Relaxed point defects in MnGaGe (P4/nmm)

Each is one defect in a periodic cell, named by the atoms that it adds and removes. Nearby atoms may have rearranged, and its site needn't be the most stable one. Unless it was free, the lattice is the bulk crystal's, which may come from another functional.

One Mn vacancy (Ga16Ge16Mn15, net moment 2.5 μB), relaxed in r2SCAN:
47
Lattice="0 8.1103 -5.9045 8.1103 0 -5.9045 0 -8.1103 -5.9045" pbc="T T T"
Ge 7.118 -1.009 -16.086
Ga 7.1 -1.003 -13.581
Ga 7.1 3.031 -13.581
Ge 5.047 1.014 -13.416
Mn 3.041 -3.048 -11.802
Mn 7.097 -3.041 -11.809
Mn 1.037 -0.991 -11.809
Mn 5.046 -0.991 -11.809
Mn 7.103 1.014 -11.816
Mn 5.046 3.018 -11.809
Mn 7.097 5.069 -11.809
Ge 7.118 -5.074 -10.182
Ge 3.041 -0.992 -10.202
Ge 7.075 -1.009 -10.182
Ge 3.041 3.02 -10.202
Ge 7.075 3.037 -10.182
Ge 3.041 -5.086 -10.146
Ga 1.155 1.014 -10.101
Ga 4.928 1.014 -10.101
Ga 5.09 -7.097 -10.028
Ga 1.024 -3.045 -10.037
Ga 5.059 -3.045 -10.037
Ga 5.059 5.073 -10.037
Ga 3.041 -1.035 -7.686
Ga 7.093 -1.003 -7.676
Ga 7.093 3.031 -7.676
Ga 3.041 3.062 -7.686
Ga 3.041 -5.21 -7.612
Ge 1.031 1.014 -7.567
Ge 5.052 1.014 -7.567
Ga 3.041 7.238 -7.612
Ge 1.018 -3.063 -7.532
Ge 5.064 -3.063 -7.532
Ge 1.018 5.091 -7.532
Ge 5.064 5.091 -7.532
Mn 1.037 -5.092 -5.904
Mn 3.041 -3.035 -5.897
Mn 1.016 -1.012 -5.904
Mn 5.067 -1.012 -5.904
Mn 3.041 1.014 -5.904
Mn 7.09 1.014 -5.912
Mn 1.016 3.04 -5.904
Mn 5.067 3.04 -5.904
Ge 3.041 -0.997 -4.241
Ga 1.024 -3.038 -4.133
Ga 0.993 1.014 -4.123
Ge 1.035 1.014 -1.607

One Ga vacancy (Ga15Ge16Mn16, net moment 1.7 μB), relaxed in r2SCAN:
47
Lattice="0 8.1103 -5.9045 8.1103 0 -5.9045 0 -8.1103 -5.9045" pbc="T T T"
Ge 7.14 -0.976 -16.174
Ga 7.083 -0.993 -13.64
Ga 7.123 3.007 -13.62
Ge 5.085 1.013 -13.482
Mn 3.076 0.992 -11.88
Mn 7.098 -3.041 -11.829
Mn 5.089 -1.025 -11.839
Mn 7.099 1.004 -11.815
Mn 5.069 3.054 -11.841
Mn 7.113 5.083 -11.839
Ge 2.998 -0.976 -10.269
Ge 7.153 -5.146 -10.233
Ge 3.049 -5.048 -10.206
Ge 7.11 -1.019 -10.16
Ge 2.984 2.965 -10.233
Ge 7.089 3.062 -10.206
Ga 5.07 -7.104 -10.078
Ga 5.072 -3.019 -10.058
Ga 1.014 -2.86 -10.143
Mn 1.014 0.875 -10.127
Ga 5.067 1.007 -10.078
Ga 5.066 5.091 -10.058
Ga 3.043 -5.052 -7.714
Ga 3.054 -0.993 -7.736
Ga 3.015 3.007 -7.715
Ga 7.095 3.058 -7.714
Ge 1.014 -2.998 -7.608
Ge 5.088 -3.038 -7.564
Ga 7.235 -1.026 -7.637
Ge 5.053 1.013 -7.578
Ge 5.049 5.072 -7.564
Ga 2.903 7.084 -7.637
Ge 1.014 1.013 -7.539
Ge 1.014 5.074 -7.538
Mn 1.014 -5.033 -5.978
Mn 7.061 0.992 -5.976
Mn 3.039 -3.041 -5.924
Mn 1.014 -1.013 -5.905
Mn 5.048 -1.025 -5.934
Mn 3.039 1.004 -5.91
Mn 1.014 3.044 -5.894
Mn 5.069 3.054 -5.937
Mn 3.025 5.083 -5.935
Ge 3.028 -1.019 -4.256
Ga 1.014 -3.061 -4.149
Ga 1.014 1.034 -4.103
Ge 1.014 0.984 -1.557

One Ge vacancy (Ga16Ge15Mn16), relaxed in r2SCAN:
47
Lattice="0 8.1103 -5.9045 8.1103 0 -5.9045 0 -8.1103 -5.9045" pbc="T T T"
Ge 7.099 -1.012 -16.109
Ga 7.137 2.965 -13.542
Ge 5.1 0.97 -13.386
Mn 5.053 -5.092 -11.773
Mn 3.019 -3.058 -11.773
Mn 7.08 -3.038 -11.79
Mn 5.074 -1.032 -11.79
Mn 3.017 1.007 -11.782
Mn 7.084 0.981 -11.767
Mn 5.065 3.045 -11.777
Mn 7.084 5.054 -11.815
Ge 7.078 -1.034 -10.176
Ge 3.033 -5.078 -10.126
Ge 7.091 -5.104 -10.145
Ge 3.007 -1.021 -10.145
Ge 3.03 3.029 -10.137
Ge 7.084 3.057 -10.138
Ga 5.114 -7.142 -9.982
Ga 5.052 -3.059 -10.013
Ga 0.97 -2.997 -9.982
Ga 0.958 0.957 -9.997
Ga 5.046 1.011 -10.016
Ga 5.09 5.089 -9.991
Ga 7.087 -1.024 -7.661
Ga 3.035 -5.076 -7.636
Ga 2.966 -0.975 -7.638
Ga 2.99 2.989 -7.63
Ga 7.087 3.053 -7.645
Ga 3.054 7.086 -7.645
Ge 5.056 -3.056 -7.524
Ge 0.971 -3.011 -7.482
Ga 1.003 1.001 -7.513
Ge 5.056 1.007 -7.524
Ge 1.008 5.055 -7.524
Ge 5.075 5.074 -7.49
Mn 1.008 -5.094 -5.878
Mn 3.046 -3.047 -5.873
Mn 0.982 -1.028 -5.863
Mn 5.055 -1.027 -5.911
Mn 7.089 1.011 -5.929
Mn 1.011 7.088 -5.929
Mn 3.074 1.007 -5.842
Mn 1.007 3.073 -5.842
Ge 3.058 -1.027 -4.234
Ga 1.012 -3.065 -4.111
Ga 1.017 1.016 -4.138
Ge 1.01 1.009 -1.637
